Relaxed structures: I4/m Ba2CaWO6(112) on F-43m GaAs(110)

1 cell of Ba2CaWO6(112) on 2 of GaAs(110), with [11-1] along [001]; the film is strained by −4.6% and −4.7% in the plane and +3.7% along its normal. The learned potential PET-MAD placed the film on the substrate, for up to three pairs of terminations. DFT then relaxed up to 6 Å on each side of the interface, with the rest of the substrate held and the rest of the film rigid, and the same atoms of each slab alone.

The interface (24 As, 14 Ba, 7 Ca, 24 Ga, 42 O and 7 W atoms), relaxed in r2SCAN+rVV10:
118
Lattice="0 5.6497 0 -7.9899 0 0 0 0 60.48" pbc="T T F"
As -4.003 1.229 7.751
As -0.008 1.229 7.751
Ga -6 2.421 8.42
Ga -2.005 2.421 8.42
Ga -3.996 0.015 9.904
Ga -0.001 0.015 9.904
As -5.995 4.246 10.004
As -2 4.246 10.004
As -3.996 1.387 11.97
As -0.001 1.387 11.97
Ga -5.992 2.811 12.001
Ga -1.998 2.811 12.001
Ga -3.995 0 13.983
Ga 0 0 13.983
As -5.992 4.237 13.983
As -1.998 4.237 13.983
As -3.995 1.412 15.981
As 0 1.412 15.981
Ga -5.992 2.825 15.981
Ga -1.998 2.825 15.981
Ga -3.995 0 17.978
Ga 0 0 17.978
As -5.992 4.237 17.978
As -1.998 4.237 17.978
As -3.995 1.412 19.976
As 0 1.412 19.976
Ga -5.992 2.825 19.976
Ga -1.998 2.825 19.976
Ga -3.995 0 21.973
Ga 0 0 21.973
As -5.992 4.237 21.973
As -1.998 4.237 21.973
As -3.995 1.412 23.971
As 0 1.412 23.971
Ga -5.992 2.825 23.971
Ga -1.998 2.825 23.971
Ga -7.989 0.008 25.961
As -6 4.238 25.969
As -1.985 4.234 25.977
Ga -3.991 5.645 25.971
As -3.992 1.45 27.944
As -7.986 1.41 27.998
Ga -5.976 2.857 27.993
Ga -2.006 2.852 28.006
Ga -0.001 5.2 29.577
Ga -3.975 0.003 29.876
As -5.898 4.107 30.094
As -2.084 4.099 30.117
O -3.956 0.778 31.588
O -0.047 3.127 32.242
Ba -5.92 1.74 32.824
Ca -3.984 4.585 32.889
Ba -2.084 1.734 33.002
O -6.149 4.666 33.225
W -7.968 4.434 33.475
O -1.848 4.64 33.452
O -7.951 0.642 33.993
O -4.139 2.972 34.701
O -4.117 0.287 34.811
O -7.888 3.542 35.022
O -2.124 1.687 35.912
Ca -7.979 1.603 36.144
W -3.988 1.655 36.088
Ba -5.842 4.49 36.306
Ba -2.073 4.486 36.258
O -5.847 1.688 36.417
O -3.857 0.33 37.536
O -3.825 3 37.521
O -0.129 0.162 37.856
O -0.167 3.137 37.872
O -6.124 4.457 38.984
Ba -5.987 1.654 39.207
W -7.987 4.48 39.233
Ca -3.991 4.481 39.232
Ba -1.998 1.657 39.26
O -1.857 4.511 39.477
O -7.82 0.174 40.595
O -7.852 3.154 40.61
O -4.162 0.311 40.946
O -4.124 2.986 40.929
O -2.129 1.631 42.058
Ca -7.986 1.655 42.306
W -3.992 1.654 42.306
Ba -5.993 4.481 42.334
Ba -1.992 4.478 42.281
O -5.852 1.685 42.551
O -3.857 0.328 43.684
O -3.825 2.998 43.668
O -0.129 0.16 44.003
O -0.167 3.135 44.02
O -6.124 4.455 45.132
Ba -5.987 1.652 45.355
Ba -1.998 1.655 45.408
W -7.987 4.478 45.38
Ca -3.991 4.479 45.38
O -1.857 4.509 45.625
O -7.82 0.172 46.742
O -7.852 3.151 46.758
O -4.162 0.309 47.094
O -4.124 2.983 47.077
O -2.125 1.621 48.16
Ba -2.075 4.466 48.307
Ba -5.928 4.474 48.417
W -3.972 1.649 48.51
Ca -7.986 1.703 48.454
O -5.845 1.639 48.702
O -3.817 3.047 49.768
O -3.824 0.321 49.883
O -0.209 5.614 49.864
O -0.106 2.914 50.428
W -0.027 4.608 51.337
O -6.166 4.338 51.401
Ba -5.925 1.605 51.483
Ba -2.036 1.603 51.719
Ca -3.969 4.271 51.762
O -1.749 4.271 51.922
O -7.86 0.245 52.612
O -4.051 2.332 52.705

The strained slab of I4/m Ba2CaWO6(112) alone (14 Ba, 7 Ca, 42 O and 7 W atoms), relaxed in r2SCAN+rVV10:
70
Lattice="0 5.6497 0 -7.9899 0 0 0 0 34.56" pbc="T T F"
O -3.917 1.054 6.91
O -0.121 3.132 6.975
O -6.234 4.778 7.636
Ca -4.008 4.757 7.791
Ba -5.943 1.779 7.868
Ba -2.037 1.776 8.117
W -7.944 4.423 8.243
O -1.807 4.704 8.186
O -7.86 0.457 9.189
O -4.16 3.064 9.701
O -7.75 3.408 9.709
O -4.161 0.331 9.823
O -2.128 1.754 10.886
Ca -7.977 1.682 11.137
W -4.004 1.737 11.075
Ba -2.047 4.564 11.153
Ba -5.903 4.573 11.275
O -5.85 1.771 11.435
O -3.846 0.404 12.508
O -3.814 3.074 12.493
O -0.118 0.236 12.827
O -0.155 3.211 12.844
O -6.113 4.531 13.956
Ba -5.976 1.729 14.179
Ba -1.987 1.731 14.232
W -7.976 4.554 14.204
Ca -3.98 4.555 14.204
O -1.846 4.585 14.449
O -7.809 0.248 15.566
O -7.841 3.228 15.582
O -4.15 0.385 15.918
O -4.113 3.06 15.901
O -2.118 1.705 17.03
Ca -7.975 1.729 17.278
W -3.981 1.729 17.278
Ba -5.982 4.555 17.306
Ba -1.981 4.553 17.253
O -5.841 1.76 17.523
O -3.814 3.072 18.64
O -3.846 0.402 18.656
O -0.118 0.234 18.975
O -0.155 3.209 18.992
O -6.113 4.529 20.104
Ba -5.976 1.727 20.327
Ba -1.987 1.729 20.38
W -7.976 4.552 20.352
Ca -3.98 4.553 20.352
O -1.846 4.583 20.597
O -7.809 0.246 21.714
O -7.841 3.226 21.73
O -4.113 3.058 22.049
O -4.15 0.383 22.066
O -2.114 1.695 23.132
Ba -2.064 4.54 23.279
Ca -7.975 1.777 23.426
Ba -5.917 4.548 23.389
W -3.961 1.723 23.481
O -5.833 1.713 23.674
O -3.806 3.121 24.74
O -0.198 0.039 24.835
O -3.813 0.395 24.855
O -0.095 2.988 25.4
W -0.016 4.683 26.309
O -6.154 4.412 26.373
Ba -5.914 1.68 26.455
Ba -2.025 1.677 26.691
Ca -3.957 4.345 26.734
O -1.738 4.345 26.894
O -7.849 0.32 27.584
O -4.039 2.407 27.677

The interface (24 As, 14 Ba, 7 Ca, 24 Ga, 42 O and 7 W atoms), relaxed in r2SCAN+rVV10:
118
Lattice="0 5.6497 0 -7.9899 0 0 0 0 60.48" pbc="T T F"
As -4.003 1.229 7.718
As -0.008 1.229 7.718
Ga -6 2.421 8.387
Ga -2.005 2.421 8.387
Ga -3.996 0.015 9.871
Ga -0.001 0.015 9.871
As -5.995 4.246 9.971
As -2 4.246 9.971
As -3.996 1.387 11.937
As -0.001 1.387 11.937
Ga -5.992 2.811 11.969
Ga -1.998 2.811 11.969
Ga -3.995 0 13.951
Ga 0 0 13.951
As -5.992 4.237 13.951
As -1.998 4.237 13.951
As -3.995 1.412 15.948
As 0 1.412 15.948
Ga -5.992 2.825 15.948
Ga -1.998 2.825 15.948
Ga -3.995 0 17.946
Ga 0 0 17.946
As -5.992 4.237 17.946
As -1.998 4.237 17.946
As -3.995 1.412 19.943
As 0 1.412 19.943
Ga -5.992 2.825 19.943
Ga -1.998 2.825 19.943
Ga -3.995 0 21.941
Ga 0 0 21.941
As -5.992 4.237 21.941
As -1.998 4.237 21.941
As -3.995 1.412 23.938
As 0 1.412 23.938
Ga -5.992 2.825 23.938
Ga -1.998 2.825 23.938
As -6.024 4.232 25.941
As -1.974 4.232 25.946
Ga -3.998 5.606 25.886
Ga -0.005 0.041 25.973
As -3.998 1.489 27.804
Ga -6.04 2.82 27.95
Ga -1.964 2.827 27.963
As -0.01 1.359 28.06
Ga -4.006 5.324 29.313
As -5.889 4.079 30.035
Ga -0.002 5.376 29.974
As -2.123 4.081 30.068
O -7.987 0.534 31.692
O -7.921 3.348 32.03
W -7.854 1.862 33.026
Ca -3.858 1.908 33.036
O -5.976 1.736 33.057
O -1.753 1.786 33.331
Ba -5.974 4.669 33.286
Ba -1.751 4.688 33.311
O -7.79 0.442 34.481
O -7.757 3.079 34.602
O -3.979 3.351 34.724
O -3.963 0.36 34.759
O -1.995 4.651 35.964
Ba -5.886 1.828 36.127
Ba -1.817 1.834 36.09
Ca -7.856 4.655 36.2
W -3.848 4.67 36.173
O -5.715 4.64 36.363
O -3.735 0.341 37.532
O -3.703 3.32 37.516
O -0.007 0.509 37.851
O -0.045 3.183 37.868
O -6.002 1.863 38.98
W -7.865 1.84 39.228
Ca -3.87 1.839 39.227
Ba -5.865 4.666 39.203
Ba -1.876 4.663 39.255
O -1.735 1.809 39.473
O -7.698 0.496 40.59
O -7.73 3.167 40.606
O -4.04 0.359 40.941
O -4.002 3.335 40.925
O -2.007 4.689 42.054
Ba -5.871 1.839 42.329
Ba -1.87 1.842 42.277
Ca -7.864 4.665 42.301
W -3.87 4.666 42.302
O -5.73 4.635 42.547
O -3.735 0.343 43.68
O -3.703 3.322 43.664
O -0.007 0.511 43.999
O -0.045 3.185 44.015
O -6.002 1.865 45.128
W -7.865 1.842 45.376
Ca -3.87 1.841 45.375
Ba -5.865 4.668 45.351
Ba -1.876 4.665 45.403
O -1.735 1.811 45.62
O -7.698 0.498 46.738
O -7.73 3.169 46.753
O -4.04 0.361 47.089
O -4.002 3.337 47.072
O -1.994 4.686 48.139
Ca -7.854 4.668 48.448
W -3.844 4.67 48.418
Ba -5.928 1.842 48.508
Ba -1.781 1.846 48.452
O -5.704 4.645 48.705
O -3.672 0.326 49.844
O -3.65 3.356 49.836
O 0 0.521 50.123
O -0.013 3.17 50.128
O -5.943 1.851 51.289
Ba -6.024 4.668 51.338
Ca -3.817 1.847 51.357
Ba -1.625 4.671 51.499
W -7.837 1.845 51.717
O -1.746 1.833 51.834
O -7.662 0.403 52.779
O -7.676 3.285 52.782

The strained slab of I4/m Ba2CaWO6(112) alone (14 Ba, 7 Ca, 42 O and 7 W atoms), relaxed in r2SCAN+rVV10:
70
Lattice="0 5.6497 0 -7.9899 0 0 0 0 34.56" pbc="T T F"
O -0.063 0.415 6.796
O -0.078 3.279 6.796
O -6.005 1.86 7.801
W -7.904 1.848 7.867
Ba -6.11 4.673 8.103
Ca -3.929 1.849 8.222
Ba -1.742 4.673 8.236
O -1.81 1.837 8.293
O -7.752 0.524 9.465
O -7.769 3.179 9.465
O -4.105 0.347 9.75
O -4.08 3.364 9.738
O -2.051 4.698 10.873
Ba -5.975 1.852 11.125
Ba -1.823 1.854 11.061
Ca -7.894 4.678 11.136
W -3.91 4.677 11.171
O -5.763 4.656 11.432
O -3.753 0.358 12.51
O -3.721 3.338 12.494
O -0.025 0.526 12.829
O -0.062 3.201 12.846
O -6.02 1.88 13.958
W -7.883 1.857 14.206
Ca -3.887 1.857 14.206
Ba -5.883 4.683 14.181
Ba -1.894 4.68 14.233
O -1.753 1.826 14.451
O -7.716 0.514 15.568
O -7.748 3.184 15.584
O -4.057 0.377 15.92
O -4.02 3.352 15.903
O -2.025 4.706 17.032
Ba -5.889 1.856 17.307
Ba -1.888 1.859 17.255
Ca -7.882 4.682 17.279
W -3.888 4.683 17.28
O -5.748 4.652 17.525
O -3.721 3.34 18.642
O -3.753 0.36 18.658
O -0.025 0.528 18.977
O -0.062 3.203 18.993
O -6.02 1.882 20.106
Ba -5.883 4.685 20.329
W -7.883 1.859 20.354
Ca -3.887 1.859 20.353
Ba -1.894 4.682 20.381
O -1.753 1.828 20.599
O -7.716 0.516 21.716
O -7.748 3.186 21.732
O -4.057 0.379 22.067
O -4.02 3.354 22.051
O -2.012 4.704 23.117
Ba -1.798 1.864 23.43
Ca -7.871 4.685 23.426
W -3.862 4.688 23.396
Ba -5.946 1.86 23.487
O -5.722 4.662 23.683
O -3.689 0.344 24.822
O -3.668 3.373 24.814
O -0.018 0.539 25.101
O -0.031 3.187 25.106
O -5.961 1.869 26.267
Ca -3.835 1.864 26.335
Ba -6.042 4.685 26.316
Ba -1.643 4.688 26.478
W -7.855 1.862 26.695
O -1.764 1.85 26.813
O -7.68 0.42 27.757
O -7.694 3.302 27.76
